Relaxed point defects in Ni2Zn14Si17P31 (P2)

Each is one defect in a periodic cell, named by the atoms that it adds and removes. Nearby atoms may have rearranged, and its site needn't be the most stable one. Unless it was free, the lattice is the bulk crystal's, which may come from another functional.

One Zn vacancy (Ni2P31Si17Zn13, net moment 0.1 μB), relaxed in r2SCAN:
63
Lattice="0.0455 0 -10.4589 0 -10.6412 0 -10.7063 0 -10.4308" pbc="T T T"
P -10.656 -3.907 -20.876
Zn -9.308 -5.288 -19.52
Ni -9.282 -0.054 -19.496
P -7.97 -3.889 -18.178
Zn -9.338 -7.982 -16.982
Si -6.699 -0.034 -16.962
P -8.109 -1.337 -15.797
P -10.678 -9.388 -15.651
P -5.322 -9.399 -15.677
P -7.99 -6.55 -15.676
P -5.312 -4.063 -15.671
P -10.594 -3.987 -15.737
Zn -6.636 -7.956 -14.382
Si -9.375 -5.295 -14.384
Si -3.966 -5.302 -14.363
Zn -6.721 -2.633 -14.427
Si -9.304 -0.03 -14.407
P -8.042 -9.328 -13.104
P -2.693 -3.983 -13.054
P -5.252 -1.329 -13.087
P -2.691 -9.329 -12.988
P -10.587 -6.677 -13.027
P -5.23 -6.63 -13.047
P -8.1 -3.97 -13.05
P -10.595 -1.26 -12.955
Si -9.334 -8.088 -11.763
Si -3.969 -2.627 -11.777
Si -3.986 -7.966 -11.733
Zn -6.682 -5.306 -11.737
Si -9.35 -2.653 -11.702
Zn -6.68 -0.01 -11.738
P -2.572 -1.316 -10.52
Si 0.03 -9.6 -10.442
P -5.337 -9.222 -10.441
P -2.621 -6.753 -10.426
P -8.061 -6.747 -10.434
P -5.33 -3.857 -10.437
P -8.068 -1.35 -10.357
Si -1.277 -2.619 -9.163
Si -1.339 -8.074 -9.109
Si -6.69 -7.965 -9.142
Zn -3.982 -5.296 -9.133
Si -6.716 -2.671 -9.07
Zn -3.99 -0.003 -9.142
P -7.979 -9.336 -7.889
P 0.015 -1.237 -7.941
P -2.626 -9.315 -7.776
P -0.072 -6.664 -7.848
P -5.438 -6.628 -7.834
P -2.543 -3.954 -7.834
P -5.429 -1.321 -7.82
Si -1.296 -10.635 -6.541
Zn -4.047 -7.952 -6.497
Si -6.721 -5.275 -6.548
Si -1.286 -5.289 -6.492
Zn -3.998 -2.654 -6.516
P -2.67 -6.56 -5.207
P -2.636 -1.249 -5.211
Si -4.001 -10.635 -3.909
Zn -1.318 -7.987 -3.899
Zn -1.278 -2.662 -3.911
Ni -1.377 -0.066 -1.435
Zn -1.317 -5.347 -1.292
